Relaxed structures: Fm-3m RbH(110) on Cm InGa3N4(010) [wurtzite (11-20)]

5 cells of RbH(110) on 2 of InGa3N4(010), with [001] along [001]; the film is strained by +1.2% and −4.8% in the plane and +0.1% along its normal. The learned potential PET-MAD placed the film on the substrate, for up to three pairs of terminations. DFT then relaxed up to 6 Å on each side of the interface, with the rest of the substrate held and the rest of the film rigid, and the same atoms of each slab alone.

The interface (84 Ga, 45 H, 28 In, 112 N and 45 Rb atoms), relaxed in r2SCAN+rVV10:
314
Lattice="5.6767 0 0 0.1027 21.3309 0 0 0 53.76" pbc="T T F"
N 0.993 0.773 7.009
N 1.045 11.439 7.009
N 2.896 3.227 7.221
In 2.765 5.261 7.162
N 0.87 6.091 7.167
N 2.947 13.893 7.221
In 2.816 15.926 7.162
N 0.921 16.756 7.167
N 2.797 8.745 7.351
Ga 2.637 10.587 7.433
N 2.848 19.41 7.351
Ga 2.688 21.252 7.433
Ga 1.182 2.551 7.464
Ga 1.158 7.874 7.514
Ga 1.233 13.217 7.464
Ga 1.21 18.54 7.514
In 5.63 0.019 8.684
N 3.924 6.105 8.712
In 5.682 10.684 8.684
N 3.975 16.77 8.712
N 3.65 0.702 8.826
Ga 3.817 2.658 8.8
N 0.016 3.348 8.812
Ga 5.699 5.362 8.75
Ga 3.828 8.039 8.821
N 3.701 11.368 8.826
Ga 3.868 13.323 8.8
N 0.068 14.013 8.812
Ga 5.75 16.028 8.75
Ga 3.879 18.704 8.821
N 5.69 8.57 8.879
N 5.741 19.235 8.879
N 1.018 0.766 10.393
In 2.882 5.346 10.411
N 0.857 5.998 10.434
N 1.069 11.432 10.393
In 2.933 16.011 10.411
N 0.908 16.663 10.434
Ga 2.792 0.013 10.467
Ga 0.97 2.702 10.479
N 2.871 3.216 10.457
Ga 0.977 7.957 10.49
N 2.851 8.668 10.474
Ga 2.843 10.679 10.467
Ga 1.022 13.368 10.479
N 2.922 13.882 10.457
Ga 1.028 18.623 10.49
N 2.902 19.334 10.474
In 0.002 0.001 12.072
N 3.672 0.669 12.072
Ga 3.78 2.624 12.072
N 5.662 3.346 12.072
Ga 5.674 5.354 12.072
N 3.914 6.117 12.072
Ga 3.816 8.043 12.072
N 0.043 8.541 12.072
In 0.053 10.666 12.072
N 3.723 11.335 12.072
Ga 3.832 13.29 12.072
N 5.714 14.011 12.072
Ga 5.725 16.019 12.072
N 3.965 16.782 12.072
Ga 3.867 18.709 12.072
N 0.095 19.206 12.072
Ga 2.81 0.021 13.704
N 1.05 0.784 13.704
Ga 0.952 2.711 13.704
N 2.856 3.208 13.704
In 2.866 5.333 13.704
N 0.859 6.002 13.704
Ga 0.968 7.957 13.704
N 2.85 8.679 13.704
Ga 2.861 10.687 13.704
N 1.101 11.449 13.704
Ga 1.003 13.376 13.704
N 2.907 13.873 13.704
In 2.917 15.999 13.704
N 0.91 16.668 13.704
Ga 1.019 18.623 13.704
N 2.901 19.344 13.704
In 0.002 0.001 15.336
N 3.672 0.669 15.336
Ga 3.78 2.624 15.336
N 5.662 3.346 15.336
Ga 5.674 5.354 15.336
N 3.914 6.117 15.336
Ga 3.816 8.043 15.336
N 0.043 8.541 15.336
In 0.053 10.666 15.336
N 3.723 11.335 15.336
Ga 3.832 13.29 15.336
N 5.714 14.011 15.336
Ga 5.725 16.019 15.336
N 3.965 16.782 15.336
Ga 3.867 18.709 15.336
N 0.095 19.206 15.336
Ga 2.81 0.021 16.968
N 1.05 0.784 16.968
Ga 0.952 2.711 16.968
N 2.856 3.208 16.968
In 2.866 5.333 16.968
N 0.859 6.002 16.968
Ga 0.968 7.957 16.968
N 2.85 8.679 16.968
Ga 2.861 10.687 16.968
N 1.101 11.449 16.968
Ga 1.003 13.376 16.968
N 2.907 13.873 16.968
In 2.917 15.999 16.968
N 0.91 16.668 16.968
Ga 1.019 18.623 16.968
N 2.901 19.344 16.968
In 0.002 0.001 18.599
N 3.672 0.669 18.599
Ga 3.78 2.624 18.599
N 5.662 3.346 18.599
Ga 5.674 5.354 18.599
N 3.914 6.117 18.599
Ga 3.816 8.043 18.599
N 0.043 8.541 18.599
In 0.053 10.666 18.599
N 3.723 11.335 18.599
Ga 3.832 13.29 18.599
N 5.714 14.011 18.599
Ga 5.725 16.019 18.599
N 3.965 16.782 18.599
Ga 3.867 18.709 18.599
N 0.095 19.206 18.599
Ga 2.81 0.021 20.231
N 1.05 0.784 20.231
Ga 0.952 2.711 20.231
N 2.856 3.208 20.231
In 2.866 5.333 20.231
N 0.859 6.002 20.231
Ga 0.968 7.957 20.231
N 2.85 8.679 20.231
Ga 2.861 10.687 20.231
N 1.101 11.449 20.231
Ga 1.003 13.376 20.231
N 2.907 13.873 20.231
In 2.917 15.999 20.231
N 0.91 16.668 20.231
Ga 1.019 18.623 20.231
N 2.901 19.344 20.231
In 0.002 0.001 21.863
N 3.672 0.669 21.863
Ga 3.78 2.624 21.863
N 5.662 3.346 21.863
Ga 5.674 5.354 21.863
N 3.914 6.117 21.863
Ga 3.816 8.043 21.863
N 0.043 8.541 21.863
In 0.053 10.666 21.863
N 3.723 11.335 21.863
Ga 3.832 13.29 21.863
N 5.714 14.011 21.863
Ga 5.725 16.019 21.863
N 3.965 16.782 21.863
Ga 3.867 18.709 21.863
N 0.095 19.206 21.863
Ga 2.81 0.021 23.494
N 1.05 0.784 23.494
Ga 0.952 2.711 23.494
N 2.856 3.208 23.494
In 2.866 5.333 23.494
N 0.859 6.002 23.494
Ga 0.968 7.957 23.494
N 2.85 8.679 23.494
Ga 2.861 10.687 23.494
N 1.101 11.449 23.494
Ga 1.003 13.376 23.494
N 2.907 13.873 23.494
In 2.917 15.999 23.494
N 0.91 16.668 23.494
Ga 1.019 18.623 23.494
N 2.901 19.344 23.494
Ga 3.839 8.049 25.046
N 3.671 0.673 25.121
Ga 3.794 2.618 25.055
N 5.672 3.329 25.117
Ga 5.662 5.344 25.119
N 0.049 8.562 25.08
N 3.711 11.336 25.131
Ga 3.836 13.296 25.114
N 5.719 14.003 25.089
Ga 5.714 16.005 25.082
Ga 3.891 18.703 25.114
N 0.112 19.226 25.102
In 0.025 0.023 25.194
N 3.894 6.114 25.166
In 0.059 10.697 25.169
N 3.944 16.76 25.186
N 2.851 3.267 26.685
N 0.82 6.026 26.735
Ga 1.004 7.98 26.693
N 2.862 8.683 26.698
Ga 1.028 13.354 26.726
N 2.903 13.89 26.725
N 0.906 16.709 26.728
Ga 1.056 18.683 26.747
N 2.955 19.336 26.737
Ga 2.835 0.005 26.789
Ga 0.994 2.705 26.77
In 2.828 5.38 26.845
Ga 2.881 10.732 26.823
N 1.056 0.772 26.904
N 1.085 11.426 26.854
In 2.882 16.011 26.885
Ga 4.097 2.506 27.903
Ga 4.094 7.856 27.915
Ga 5.455 15.856 28.003
N 5.697 14.038 28.213
N 3.746 0.761 28.308
N 5.662 3.435 28.319
Ga 5.574 5.382 28.349
N 0.072 8.551 28.268
Ga 3.905 13.251 28.302
Ga 4.058 18.683 28.301
N 3.675 11.36 28.444
N 0.2 19.21 28.354
In 5.646 10.65 28.493
N 3.797 6.136 28.59
N 3.953 16.767 28.626
In 0.119 21.281 28.591
H 0.691 5.876 29.675
H 3.438 13.944 29.706
H 3.395 19.302 29.662
Rb 2.411 4.154 30.132
Rb 1.647 17.45 30.118
Rb 2.032 8.511 30.195
H 0.618 10.753 30.153
H 0.216 0.356 30.391
Rb 1.295 13.135 30.575
Rb 2.792 0.218 30.796
Rb 4.4 15.487 31.663
Rb 4.873 6.667 31.781
Rb 5.213 2.53 31.993
Rb 5.047 19.319 32.01
Rb 4.477 10.972 32.066
H 1.595 15.408 32.232
H 2.056 6.542 32.255
H 2.324 2.48 32.396
H 2.16 19.34 32.419
H 1.73 10.909 32.53
H 4.811 0.288 33.948
H 4.649 13.207 33.927
H 4.703 8.744 34.046
H 4.925 4.566 34.055
Rb 1.868 8.741 34.245
Rb 1.815 13.17 34.233
H 4.779 17.364 34.16
Rb 1.969 0.252 34.282
Rb 2.081 4.596 34.275
Rb 1.945 17.294 34.303
H 1.9 2.413 36.28
Rb 4.738 2.413 36.28
H 1.92 6.679 36.28
Rb 4.759 6.679 36.28
H 1.941 10.945 36.28
Rb 4.779 10.945 36.28
H 1.961 15.212 36.28
Rb 4.8 15.212 36.28
H 1.982 19.478 36.28
Rb 4.82 19.478 36.28
Rb 1.889 0.28 38.389
H 4.728 0.28 38.389
Rb 1.91 4.546 38.389
H 4.748 4.546 38.389
Rb 1.931 8.812 38.389
H 4.769 8.812 38.389
Rb 1.951 13.079 38.389
H 4.789 13.079 38.389
Rb 1.972 17.345 38.389
H 4.81 17.345 38.389
H 1.9 2.413 40.499
Rb 4.738 2.413 40.499
H 1.92 6.679 40.499
Rb 4.759 6.679 40.499
H 1.941 10.945 40.499
Rb 4.779 10.945 40.499
H 1.961 15.212 40.499
Rb 4.8 15.212 40.499
H 1.982 19.478 40.499
Rb 4.82 19.478 40.499
H 4.721 0.28 42.511
H 4.741 4.546 42.511
H 4.762 8.812 42.511
H 4.782 13.078 42.511
H 4.803 17.344 42.511
Rb 1.885 0.283 42.606
Rb 1.905 4.549 42.606
Rb 1.926 8.815 42.606
Rb 1.947 13.081 42.606
Rb 1.967 17.348 42.606
Rb 4.737 2.422 44.658
Rb 4.758 6.688 44.658
Rb 4.778 10.954 44.658
Rb 4.799 15.22 44.658
Rb 4.819 19.487 44.658
H 1.894 2.41 44.809
H 1.915 6.676 44.809
H 1.935 10.943 44.809
H 1.956 15.209 44.809
H 1.976 19.475 44.809
H 4.726 0.292 46.562
H 4.747 4.558 46.562
H 4.767 8.824 46.562
H 4.788 13.09 46.562
H 4.808 17.356 46.562
Rb 1.889 0.277 46.776
Rb 1.909 4.543 46.776
Rb 1.93 8.809 46.776
Rb 1.95 13.076 46.776
Rb 1.971 17.342 46.776

The strained slab of Fm-3m RbH(110) alone (45 H and 45 Rb atoms), relaxed in r2SCAN+rVV10:
90
Lattice="5.6767 0 0 0.1027 21.3309 0 0 0 30.24" pbc="T T F"
Rb 1.909 0.268 6.783
Rb 1.904 4.536 6.772
Rb 1.959 8.803 6.779
Rb 1.908 13.072 6.782
Rb 2.007 17.334 6.78
H 4.747 0.277 6.896
H 4.742 4.544 6.88
H 4.797 8.812 6.887
H 4.747 13.079 6.89
H 4.846 17.342 6.89
H 1.908 2.409 8.736
H 1.933 6.67 8.735
H 1.936 10.939 8.738
H 1.96 15.205 8.741
H 2.008 19.468 8.739
Rb 4.746 2.414 8.84
Rb 4.771 6.673 8.836
Rb 4.774 10.942 8.839
Rb 4.798 15.208 8.843
Rb 4.846 19.472 8.844
Rb 1.905 0.275 10.91
Rb 1.925 4.541 10.916
Rb 1.932 8.805 10.913
Rb 1.964 13.071 10.916
Rb 1.975 17.338 10.915
H 4.743 0.276 10.957
H 4.764 4.543 10.958
H 4.77 8.806 10.956
H 4.802 13.073 10.958
H 4.815 17.339 10.959
H 1.913 2.407 13.012
Rb 4.751 2.407 13.012
H 1.933 6.673 13.012
Rb 4.772 6.673 13.012
H 1.954 10.939 13.012
Rb 4.792 10.939 13.012
H 1.974 15.206 13.012
Rb 4.813 15.206 13.012
H 1.995 19.472 13.012
Rb 4.833 19.472 13.012
Rb 1.902 0.274 15.121
H 4.741 0.274 15.121
Rb 1.923 4.54 15.121
H 4.761 4.54 15.121
Rb 1.944 8.806 15.121
H 4.782 8.806 15.121
Rb 1.964 13.072 15.121
H 4.802 13.072 15.121
Rb 1.985 17.339 15.121
H 4.823 17.339 15.121
H 1.913 2.407 17.231
Rb 4.751 2.407 17.231
H 1.933 6.673 17.231
Rb 4.772 6.673 17.231
H 1.954 10.939 17.231
Rb 4.792 10.939 17.231
H 1.974 15.206 17.231
Rb 4.813 15.206 17.231
H 1.995 19.472 17.231
Rb 4.833 19.472 17.231
H 4.734 0.274 19.243
H 4.754 4.54 19.243
H 4.775 8.806 19.243
H 4.795 13.072 19.243
H 4.816 17.338 19.243
Rb 1.898 0.277 19.338
Rb 1.918 4.543 19.338
Rb 1.939 8.809 19.338
Rb 1.96 13.075 19.338
Rb 1.98 17.341 19.338
Rb 4.75 2.416 21.39
Rb 4.771 6.682 21.39
Rb 4.791 10.948 21.39
Rb 4.812 15.214 21.39
Rb 4.832 19.481 21.39
H 1.907 2.404 21.541
H 1.928 6.67 21.541
H 1.948 10.937 21.541
H 1.969 15.203 21.541
H 1.989 19.469 21.541
H 4.739 0.286 23.294
H 4.76 4.552 23.294
H 4.78 8.818 23.294
H 4.801 13.084 23.294
H 4.821 17.35 23.294
Rb 1.902 0.271 23.508
Rb 1.922 4.537 23.508
Rb 1.943 8.803 23.508
Rb 1.964 13.07 23.508
Rb 1.984 17.336 23.508
